Relaxed structures: Fm-3m BaS(100) on Immm Rb2PtS2(001)

5 cells of BaS(100) on 4 of Rb2PtS2(001), with [031] along [210]; the film is strained by +2.0% and +1.7% in the plane and −0.4% along its normal. The learned potential PET-MAD placed the film on the substrate, for up to three pairs of terminations. DFT then relaxed up to 6 Å on each side of the interface, with the rest of the substrate held and the rest of the film rigid, and the same atoms of each slab alone.

The interface (30 Ba, 20 Pt, 40 Rb and 70 S atoms), relaxed in r2SCAN+rVV10:
160
Lattice="7.283 7.2623 0 -7.283 7.2623 0 0 0 56" pbc="T T F"
Rb -1.821 3.635 7.249
Rb 1.82 3.635 7.249
Rb -1.821 10.897 7.249
Rb 1.82 10.897 7.249
S -0.005 1.522 8.91
S -3.649 5.741 8.91
S -0.008 5.741 8.91
S 3.634 5.741 8.91
Pt -5.469 7.263 8.911
Pt -1.827 7.263 8.911
Pt 1.814 7.263 8.911
Pt 5.456 7.263 8.911
S -3.646 8.785 8.91
S -0.005 8.785 8.91
S 3.637 8.785 8.91
S -0.008 13.003 8.91
Rb -1.827 3.631 10.867
Rb 1.814 3.631 10.867
Rb -1.827 10.893 10.867
Rb 1.814 10.893 10.867
Rb -7.282 7.261 11.945
Rb -3.64 7.261 11.945
Rb 0.001 7.261 11.945
Rb 3.643 7.261 11.945
S -1.821 2.104 13.845
S 1.821 2.104 13.845
Pt -3.641 3.631 13.845
Pt 0 3.631 13.845
Pt 3.641 3.631 13.845
S -1.821 5.158 13.845
S 1.821 5.158 13.845
S -1.821 9.367 13.845
S 1.821 9.367 13.845
Pt 0 10.893 13.845
S -1.821 12.42 13.845
S 1.821 12.42 13.845
Rb 0 0 15.722
Rb -3.641 7.262 15.722
Rb 0 7.262 15.722
Rb 3.641 7.262 15.722
Rb -1.821 3.631 16.863
Rb 1.821 3.631 16.863
Rb -1.821 10.893 16.863
Rb 1.821 10.893 16.863
S 0 1.527 18.741
S -3.641 5.736 18.741
S 0 5.736 18.741
S 3.641 5.736 18.741
Pt -5.462 7.262 18.741
Pt -1.821 7.262 18.741
Pt 1.821 7.262 18.741
Pt 5.462 7.262 18.741
S -3.641 8.789 18.741
S 0 8.789 18.741
S 3.641 8.789 18.741
S 0 12.998 18.741
Rb -1.821 3.631 20.618
Rb 1.821 3.631 20.618
Rb -1.821 10.893 20.618
Rb 1.821 10.893 20.618
Rb 0 0 21.759
Rb -3.641 7.262 21.759
Rb 0 7.262 21.759
Rb 3.641 7.262 21.759
S -1.821 2.104 23.637
S 1.821 2.104 23.637
Pt -3.641 3.631 23.637
Pt 0 3.631 23.637
Pt 3.641 3.631 23.637
S -1.821 5.158 23.637
S 1.821 5.158 23.637
S -1.821 9.367 23.637
S 1.821 9.367 23.637
Pt 0 10.893 23.637
S -1.821 12.42 23.637
S 1.821 12.42 23.637
Rb 0.004 0.006 25.535
Rb 3.644 7.257 25.514
Rb -3.637 7.261 25.588
Rb 0.005 7.253 25.576
Rb 1.834 3.62 26.631
Rb -1.805 3.661 26.603
Rb -1.81 10.873 26.596
Rb 1.833 10.897 26.607
S 0.012 1.523 28.538
S 3.659 5.742 28.502
S 3.651 8.76 28.497
S 0.035 13.03 28.55
S 0.024 5.727 28.632
Pt -1.802 7.246 28.623
Pt 1.838 7.248 28.592
Pt -5.441 7.282 28.598
Pt 5.479 7.26 28.588
S -3.603 8.781 28.628
S 0.017 8.753 28.625
S -3.643 5.757 28.677
Rb -1.859 3.576 30.045
Rb -1.745 10.983 30.042
Rb 1.827 10.845 30.099
Rb 1.883 3.605 30.174
Ba 5.72 7.044 32.497
Ba 1.308 8.227 32.69
S 2.834 5.388 32.934
Ba -4.477 5.72 32.856
S 4.177 9.952 32.885
S -0.1 11.304 32.86
S 1.302 1.3 32.982
S -1.572 6.936 33.063
Ba -3.026 9.762 33.115
Ba -0.141 4.126 33.193
S -4.493 5.545 36.028
S 5.707 6.984 35.975
S 1.336 8.405 35.992
Ba 4.194 9.849 36.013
Ba -0.09 11.348 35.993
Ba 2.857 5.558 36.058
Ba -1.562 6.983 36.137
Ba -6 8.398 36.092
S -3.028 9.873 36.123
S -0.124 4.073 36.157
Ba -0.12 4.07 39.252
Ba -4.49 5.523 39.252
S 2.793 5.523 39.252
S -1.577 6.975 39.252
Ba 5.706 6.975 39.252
S -5.946 8.427 39.252
Ba 1.337 8.428 39.252
Ba -3.033 9.88 39.252
S 4.25 9.88 39.252
S -0.12 11.332 39.252
S -0.12 4.07 42.433
S -4.49 5.523 42.433
Ba 2.793 5.523 42.433
Ba -1.577 6.975 42.433
S 5.706 6.975 42.433
Ba -5.946 8.427 42.433
S 1.337 8.428 42.433
S -3.033 9.88 42.433
Ba 4.25 9.88 42.433
Ba -0.12 11.332 42.433
Ba -0.115 4.073 45.623
Ba -4.485 5.526 45.623
S 2.794 5.526 45.629
S -1.576 6.979 45.629
Ba 5.711 6.978 45.623
S -5.946 8.431 45.629
Ba 1.342 8.431 45.623
Ba -3.028 9.883 45.623
S 4.25 9.884 45.629
S -0.119 11.336 45.629
S -0.116 4.069 48.736
S -4.486 5.521 48.736
Ba 2.797 5.52 48.731
Ba -1.573 6.972 48.731
S 5.71 6.974 48.736
Ba -5.942 8.425 48.731
S 1.341 8.426 48.736
S -3.029 9.879 48.736
Ba 4.254 9.877 48.731
Ba -0.116 11.33 48.731

The strained slab of Fm-3m BaS(100) alone (30 Ba and 30 S atoms), relaxed in r2SCAN+rVV10:
60
Lattice="7.283 7.2623 0 -7.283 7.2623 0 0 0 28.8" pbc="T T F"
Ba -0.105 4.063 6.507
Ba -4.476 5.516 6.506
S 2.808 5.52 6.505
S -1.561 6.971 6.506
Ba 5.719 6.974 6.504
S -5.932 8.424 6.506
Ba 1.35 8.419 6.508
Ba -3.016 9.877 6.504
S 4.266 9.875 6.506
S -0.108 11.328 6.505
S -0.112 4.069 9.614
S -4.481 5.523 9.612
Ba 2.804 5.519 9.618
Ba -1.567 6.973 9.618
S 5.715 6.975 9.615
Ba -5.935 8.425 9.62
S 1.344 8.428 9.613
S -3.023 9.879 9.613
Ba 4.26 9.877 9.62
Ba -0.111 11.33 9.618
Ba -0.112 4.066 12.812
Ba -4.481 5.519 12.812
S 2.801 5.519 12.812
S -1.568 6.971 12.812
Ba 5.715 6.971 12.812
S -5.938 8.424 12.812
Ba 1.345 8.424 12.812
Ba -3.025 9.876 12.812
S 4.258 9.876 12.812
S -0.112 11.329 12.812
S -0.112 4.066 15.993
S -4.481 5.519 15.993
Ba 2.801 5.519 15.993
Ba -1.568 6.971 15.993
S 5.715 6.971 15.993
Ba -5.938 8.424 15.993
S 1.345 8.424 15.993
S -3.025 9.876 15.993
Ba 4.258 9.876 15.993
Ba -0.112 11.329 15.993
Ba -0.107 4.069 19.183
Ba -4.476 5.522 19.183
S 2.802 5.522 19.189
S -1.568 6.975 19.189
Ba 5.72 6.974 19.183
S -5.937 8.427 19.189
Ba 1.35 8.427 19.183
Ba -3.02 9.879 19.183
S 4.259 9.88 19.189
S -0.111 11.332 19.189
S -0.108 4.065 22.296
S -4.478 5.518 22.296
Ba 2.806 5.516 22.291
Ba -1.564 6.968 22.291
S 5.719 6.97 22.296
Ba -5.934 8.421 22.291
S 1.349 8.422 22.296
S -3.021 9.875 22.296
Ba 4.262 9.873 22.291
Ba -0.108 11.326 22.291
